Relaxed point defects in OsMg15Br6Cl26 (C2/m)

Each is one defect in a periodic cell, named by the atoms that it adds and removes. Nearby atoms may have rearranged, and its site needn't be the most stable one. Unless it was free, the lattice is the bulk crystal's, which may come from another functional.

Os in place of one Br atom (Br11Cl52Mg30Os3, charge +1), loosely relaxed in r2SCAN+rVV10:
96
Lattice="-11.8342 0 0.0019 -5.9157 0 -12.6438 0 -14.5976 0" pbc="T T T"
Mg -12.007 -14.533 -12.615
Mg -17.229 -11.033 -12.564
Mg -11.931 -10.915 -12.591
Os -11.869 -7.268 -12.639
Mg -11.902 -3.581 -12.635
Os -17.287 -14.356 -12.503
Os -15.61 -13.212 -11.841
Cl -10.612 -12.763 -11.571
Br -10.392 -9.067 -11.595
Cl -16.214 -9.032 -11.562
Cl -16.433 -5.469 -11.6
Br -10.39 -5.468 -11.598
Br -16.223 -1.894 -11.637
Cl -10.64 -1.699 -11.537
Br -7.176 -14.552 -10.636
Cl -13.523 -14.347 -10.58
Cl -6.952 -11.008 -10.562
Br -13.332 -7.253 -10.553
Cl -13.306 -10.901 -10.487
Cl -7.222 -7.359 -10.53
Cl -7.28 -3.672 -10.493
Cl -13.237 -3.595 -10.481
Mg -5.378 -12.739 -9.597
Mg -11.935 -12.692 -9.451
Mg -5.793 -9.129 -9.485
Mg -5.927 -5.515 -9.472
Mg -11.851 -9.083 -9.4
Mg -11.842 -5.448 -9.404
Mg -11.862 -1.899 -9.396
Mg -5.867 -1.914 -9.38
Cl -10.613 -14.58 -8.498
Cl -10.513 -10.949 -8.431
Cl -4.346 -10.872 -8.366
Cl -10.485 -7.279 -8.369
Cl -4.52 -7.276 -8.398
Cl -4.541 -3.707 -8.383
Cl -10.482 -3.635 -8.371
Cl -4.445 -0.125 -8.352
Cl -7.102 -12.775 -7.506
Cl -13.251 -12.744 -7.356
Cl -7.223 -9.151 -7.431
Cl -7.295 -5.488 -7.384
Cl -13.256 -1.833 -7.371
Cl -7.294 -1.825 -7.377
Cl -13.224 -9.106 -7.335
Cl -13.234 -5.472 -7.343
Mg -5.902 -14.593 -6.36
Mg -5.87 -10.955 -6.39
Mg -11.857 -10.919 -6.32
Mg -11.853 -7.296 -6.289
Mg -5.928 -7.306 -6.335
Mg -11.891 -3.679 -6.292
Mg -5.953 -3.666 -6.307
Mg -11.913 0.001 -6.335
Cl -10.476 -12.791 -5.362
Cl -4.503 -12.783 -5.294
Cl -10.485 -9.123 -5.28
Cl -4.563 -9.136 -5.265
Cl -4.588 -5.46 -5.261
Cl -10.554 -1.832 -5.277
Cl -10.514 -5.474 -5.247
Cl -4.609 -1.82 -5.232
Cl -7.318 -14.551 -4.257
Cl -7.298 -10.985 -4.299
Cl -7.315 -7.298 -4.278
Cl -13.222 -14.575 -4.228
Cl -13.209 -10.949 -4.212
Cl -13.232 -7.342 -4.207
Cl -13.307 -3.717 -4.249
Cl -7.352 -3.621 -4.24
Mg -5.906 -12.755 -3.328
Mg -11.79 -12.721 -3.285
Mg -11.822 -9.127 -3.15
Mg -5.981 -9.135 -3.235
Mg -11.9 -5.525 -3.169
Mg -5.977 -5.443 -3.207
Mg -11.988 -1.926 -3.224
Mg -6.006 -1.808 -3.174
Cl -10.368 -10.945 -2.261
Cl -4.74 -14.509 -2.055
Cl -4.71 -11.027 -2.078
Cl -10.482 -7.292 -2.134
Br -4.487 -7.299 -2.07
Cl -10.575 -3.698 -2.141
Cl -4.65 -3.579 -2.106
Br -10.319 -0.078 -2.149
Cl -1.423 -5.587 -1.065
Br -1.27 -12.842 -0.961
Cl -1.196 -9.259 -1.002
Br -7.448 -9.044 -1.044
Br -7.451 -5.488 -1.027
Cl -7.366 -1.771 -1.049
Br -1.514 -1.792 -1.018
Cl -7.641 -12.707 -0.779
Mg -11.815 -7.36 -0.008
Mg -0.139 -3.775 -0.042

Os in place of one Br atom (Br11Cl52Mg30Os3, charge -1, atomic moments summing to 1.8 μB), loosely relaxed in r2SCAN+rVV10:
96
Lattice="-11.8342 0 0.0019 -5.9157 0 -12.6438 0 -14.5976 0" pbc="T T T"
Os -11.856 -7.274 -12.641
Mg -5.923 -3.703 -12.628
Mg -11.878 -3.581 -12.638
Os -17.508 -14.222 -12.532
Mg -17.303 -11.237 -12.473
Os -15.787 -13.209 -11.6
Cl -10.551 -12.777 -11.584
Cl -16.323 -9.088 -11.58
Br -10.375 -9.077 -11.612
Cl -16.432 -5.58 -11.592
Br -10.364 -5.48 -11.61
Cl -10.586 -1.735 -11.561
Br -16.11 -2.099 -11.504
Cl -13.374 -14.462 -10.59
Br -13.321 -7.267 -10.557
Br -7.321 -14.584 -10.541
Cl -7.137 -10.965 -10.51
Cl -13.252 -10.944 -10.549
Cl -7.274 -7.35 -10.504
Cl -7.282 -3.713 -10.482
Cl -13.183 -3.63 -10.48
Mg -5.537 -12.79 -9.596
Mg -11.912 -12.729 -9.487
Mg -5.867 -9.17 -9.497
Mg -5.932 -5.519 -9.481
Mg -5.833 -1.868 -9.463
Mg -11.901 -1.815 -9.454
Mg -11.851 -9.118 -9.44
Mg -11.814 -5.436 -9.415
Cl -10.577 -14.573 -8.469
Cl -10.513 -10.951 -8.434
Cl -10.486 -7.284 -8.382
Cl -4.551 -7.306 -8.404
Cl -4.559 -3.744 -8.351
Cl -10.484 -3.595 -8.395
Cl -4.433 -10.87 -8.338
Cl -4.466 -0.151 -8.261
Cl -7.162 -12.783 -7.418
Cl -13.246 -12.74 -7.391
Cl -13.217 -9.094 -7.368
Cl -7.265 -9.145 -7.386
Cl -7.31 -5.505 -7.365
Cl -7.283 -1.86 -7.365
Cl -13.236 -1.821 -7.377
Cl -13.203 -5.451 -7.349
Mg -5.887 -10.973 -6.361
Mg -11.898 -14.57 -6.326
Mg -11.865 -10.916 -6.325
Mg -11.843 -7.284 -6.296
Mg -5.94 -7.319 -6.344
Mg -5.953 -3.667 -6.321
Mg -11.851 -3.635 -6.3
Mg -5.913 -0.014 -6.329
Cl -10.517 -12.751 -5.335
Cl -10.502 -9.102 -5.281
Cl -4.56 -9.118 -5.276
Cl -10.487 -5.458 -5.269
Cl -4.587 -5.478 -5.268
Cl -10.515 -1.802 -5.296
Cl -4.534 -12.786 -5.242
Cl -4.587 -1.862 -5.22
Cl -13.225 -14.585 -4.26
Cl -7.29 -10.966 -4.277
Cl -13.24 -10.899 -4.278
Cl -7.306 -7.299 -4.263
Cl -7.296 -14.592 -4.245
Cl -13.223 -7.276 -4.234
Cl -13.223 -3.656 -4.238
Cl -7.332 -3.639 -4.232
Mg -5.925 -12.768 -3.205
Mg -11.882 -12.701 -3.194
Mg -5.951 -9.145 -3.233
Mg -11.858 -5.478 -3.153
Mg -5.964 -5.447 -3.209
Mg -11.879 -1.827 -3.157
Mg -5.965 -1.814 -3.173
Mg -11.88 -9.115 -3.125
Cl -10.453 -10.902 -2.223
Cl -10.494 -3.678 -2.159
Cl -4.617 -14.596 -2.106
Br -10.333 -14.539 -2.138
Cl -4.6 -10.951 -2.143
Cl -10.487 -7.285 -2.147
Br -4.473 -7.284 -2.075
Cl -4.624 -3.612 -2.112
Cl -7.31 -12.748 -1.118
Br -1.57 -12.703 -1.104
Cl -1.339 -9.109 -1.069
Cl -1.369 -5.498 -1.061
Cl -7.326 -1.79 -1.068
Br -7.424 -9.061 -1.045
Br -7.439 -5.489 -1.026
Br -1.478 -1.794 -1.013
Mg -6.007 -14.55 -0.035
Mg -5.943 -10.968 -0.028
Mg -0.032 -7.377 -0.012

Os in place of one Br atom (Br11Cl52Mg30Os3, charge -3), loosely relaxed in r2SCAN+rVV10:
96
Lattice="-11.8342 0 0.0019 -5.9157 0 -12.6438 0 -14.5976 0" pbc="T T T"
Mg -11.906 -10.96 -12.614
Os -11.849 -7.283 -12.637
Mg -11.903 -3.603 -12.639
Mg -11.937 -0.004 -12.629
Cl -10.632 -12.789 -11.565
Br -10.332 -9.086 -11.642
Cl -16.345 -9.03 -11.563
Cl -16.448 -5.515 -11.595
Br -10.339 -5.474 -11.633
Cl -10.541 -1.802 -11.636
Br -16.14 -1.958 -11.494
Br -15.877 -12.611 -11.212
Cl -7.167 -10.976 -10.526
Cl -13.15 -10.867 -10.468
Br -13.287 -7.276 -10.537
Cl -7.278 -7.329 -10.497
Cl -13.163 -3.651 -10.502
Cl -7.292 -3.706 -10.479
Cl -13.208 -0.042 -10.495
Br -7.412 -0.003 -10.42
Mg -5.853 -9.189 -9.564
Mg -11.883 -12.764 -9.455
Mg -5.856 -12.8 -9.489
Mg -5.922 -5.492 -9.509
Mg -11.819 -1.826 -9.476
Mg -5.882 -1.814 -9.523
Mg -11.761 -9.12 -9.416
Mg -11.787 -5.435 -9.419
Cl -10.469 -14.592 -8.479
Cl -10.435 -10.951 -8.432
Cl -10.431 -7.279 -8.39
Cl -4.568 -7.3 -8.392
Cl -4.57 -3.712 -8.353
Cl -10.437 -3.631 -8.424
Cl -4.526 -10.89 -8.274
Cl -4.521 -0.043 -8.283
Cl -13.177 -12.749 -7.394
Cl -13.162 -9.111 -7.352
Cl -7.294 -9.129 -7.394
Cl -13.171 -5.473 -7.369
Cl -7.315 -5.498 -7.375
Cl -13.17 -1.853 -7.425
Cl -7.252 -12.773 -7.341
Cl -7.276 -1.859 -7.345
Mg -5.964 -7.319 -6.357
Mg -11.763 -0.027 -6.358
Mg -5.95 -10.954 -6.322
Mg -11.8 -10.946 -6.29
Mg -11.813 -7.284 -6.287
Mg -5.953 -3.659 -6.336
Mg -11.837 -3.625 -6.26
Mg -5.932 -0.019 -6.318
Cl -10.305 -12.74 -5.51
Cl -10.363 -1.873 -5.392
Cl -10.443 -9.08 -5.295
Cl -10.458 -5.48 -5.283
Cl -4.616 -5.483 -5.264
Cl -4.607 -12.779 -5.199
Cl -4.613 -9.124 -5.239
Cl -4.609 -1.852 -5.214
Cl -13.059 -0.052 -4.428
Cl -7.373 -10.962 -4.26
Cl -7.352 -7.3 -4.265
Cl -13.207 -3.707 -4.286
Cl -13.046 -11.002 -4.219
Cl -13.214 -7.306 -4.249
Cl -7.367 -3.652 -4.248
Cl -7.37 -0.013 -4.25
Mg -11.133 -12.89 -3.189
Mg -6.034 -12.794 -3.183
Mg -6.033 -9.144 -3.207
Mg -6.008 -5.454 -3.212
Mg -11.909 -5.421 -3.158
Mg -6.032 -1.822 -3.187
Mg -11.87 -9.133 -3.127
Mg -11.314 -1.429 -3.013
Cl -10.298 -10.693 -2.16
Cl -10.513 -7.243 -2.168
Cl -4.74 -10.964 -2.13
Br -4.499 -7.294 -2.093
Cl -10.477 -3.732 -2.138
Cl -4.692 -3.619 -2.128
Cl -4.723 -0.023 -2.119
Os -9.705 -14.472 -1.675
Os -11.813 -14.216 -1.149
Cl -7.415 -12.831 -1.073
Cl -1.342 -9.114 -1.087
Br -1.604 -1.863 -1.099
Cl -7.429 -1.771 -1.083
Br -7.472 -9.056 -1.002
Br -7.471 -5.51 -1.015
Cl -1.362 -5.501 -1.03
Br -2.114 -12.729 -0.916
Mg -11.625 -11.756 -0.289
Mg -0.009 -7.382 -0.019
Mg -11.836 -3.553 -0.023

Os in place of one Br atom (Br11Cl52Mg30Os3, charge -2, atomic moments summing to 0.9 μB), relaxed in r2SCAN+rVV10:
96
Lattice="-11.8342 0 0.0019 -5.9157 0 -12.6438 0 -14.5976 0" pbc="T T T"
Mg -11.887 -10.946 -12.613
Mg -11.901 -0.071 -12.64
Cl -10.58 -12.808 -11.66
Br -10.304 -9.101 -11.65
Cl -16.381 -9.096 -11.612
Cl -16.421 -5.547 -11.597
Br -10.331 -5.541 -11.635
Cl -10.482 -1.827 -11.614
Br -16.111 -1.981 -11.52
Br -15.737 -12.596 -11.173
Br -7.276 -14.546 -10.681
Cl -7.131 -11.021 -10.589
Cl -13.066 -10.892 -10.456
Br -13.255 -7.303 -10.534
Cl -7.274 -7.34 -10.506
Cl -13.118 -3.659 -10.489
Cl -7.277 -3.702 -10.489
Cl -13.137 -0.052 -10.494
Mg -5.856 -9.174 -9.565
Mg -11.793 -12.79 -9.46
Mg -5.767 -12.803 -9.482
Mg -5.908 -5.505 -9.511
Mg -5.857 -1.838 -9.546
Mg -11.705 -9.12 -9.407
Mg -11.762 -5.442 -9.401
Mg -11.77 -1.843 -9.448
Cl -10.381 -10.97 -8.417
Cl -10.401 -7.283 -8.369
Cl -4.559 -7.326 -8.41
Cl -4.554 -3.717 -8.374
Cl -10.419 -3.634 -8.368
Cl -10.416 0 -8.444
Cl -4.534 -10.896 -8.289
Cl -4.515 -0.063 -8.316
Cl -13.142 -12.766 -7.406
Cl -7.261 -12.8 -7.403
Cl -13.127 -9.123 -7.369
Cl -7.304 -9.147 -7.426
Cl -13.157 -5.476 -7.37
Cl -7.31 -5.506 -7.396
Cl -7.281 -1.852 -7.412
Cl -13.143 -1.815 -7.387
Mg -5.968 -7.33 -6.371
Mg -5.951 -3.673 -6.361
Mg -5.982 -10.968 -6.343
Mg -11.769 -10.947 -6.305
Mg -11.806 -7.277 -6.281
Mg -11.761 -0.002 -6.302
Mg -5.952 -0.039 -6.345
Mg -11.842 -3.612 -6.218
Cl -10.4 -12.739 -5.36
Cl -4.638 -9.155 -5.257
Cl -10.454 -9.088 -5.259
Cl -10.454 -5.464 -5.258
Cl -4.614 -5.51 -5.294
Cl -4.615 -1.851 -5.25
Cl -10.411 -1.816 -5.268
Cl -4.629 -12.798 -5.237
Cl -7.395 -10.993 -4.277
Cl -13.146 -10.943 -4.286
Cl -13.228 -7.287 -4.263
Cl -7.357 -7.315 -4.287
Cl -13.261 -3.724 -4.293
Cl -7.347 -3.665 -4.27
Cl -13.131 -0.004 -4.327
Cl -7.376 -0.043 -4.252
Mg -6.043 -12.825 -3.221
Mg -6.06 -9.157 -3.231
Mg -5.989 -5.475 -3.233
Mg -11.906 -5.379 -3.169
Mg -5.993 -1.862 -3.19
Mg -11.77 -12.867 -3.141
Mg -11.916 -9.078 -3.132
Mg -11.333 -1.296 -2.848
Cl -10.515 -7.22 -2.171
Cl -4.641 -3.662 -2.158
Cl -4.775 -10.999 -2.145
Cl -10.485 -10.761 -2.128
Br -4.509 -7.339 -2.119
Cl -10.479 -3.614 -2.139
Cl -4.697 -0.02 -2.137
Os -9.938 -14.024 -1.609
Br -1.955 -12.556 -1.24
Cl -7.467 -12.898 -1.116
Cl -1.408 -9.04 -1.103
Cl -7.332 -1.857 -1.066
Br -1.625 -1.891 -1.08
Br -7.476 -9.088 -1.007
Br -7.431 -5.541 -1.019
Cl -1.361 -5.477 -1.044
Os -11.924 -14.273 -0.736
Mg -11.596 -11.598 -0.049
Mg -0.019 -7.365 -0.036
Os -5.924 -7.323 -0.004
Mg -11.829 -3.615 -0.008
Mg -5.924 -3.637 0.002
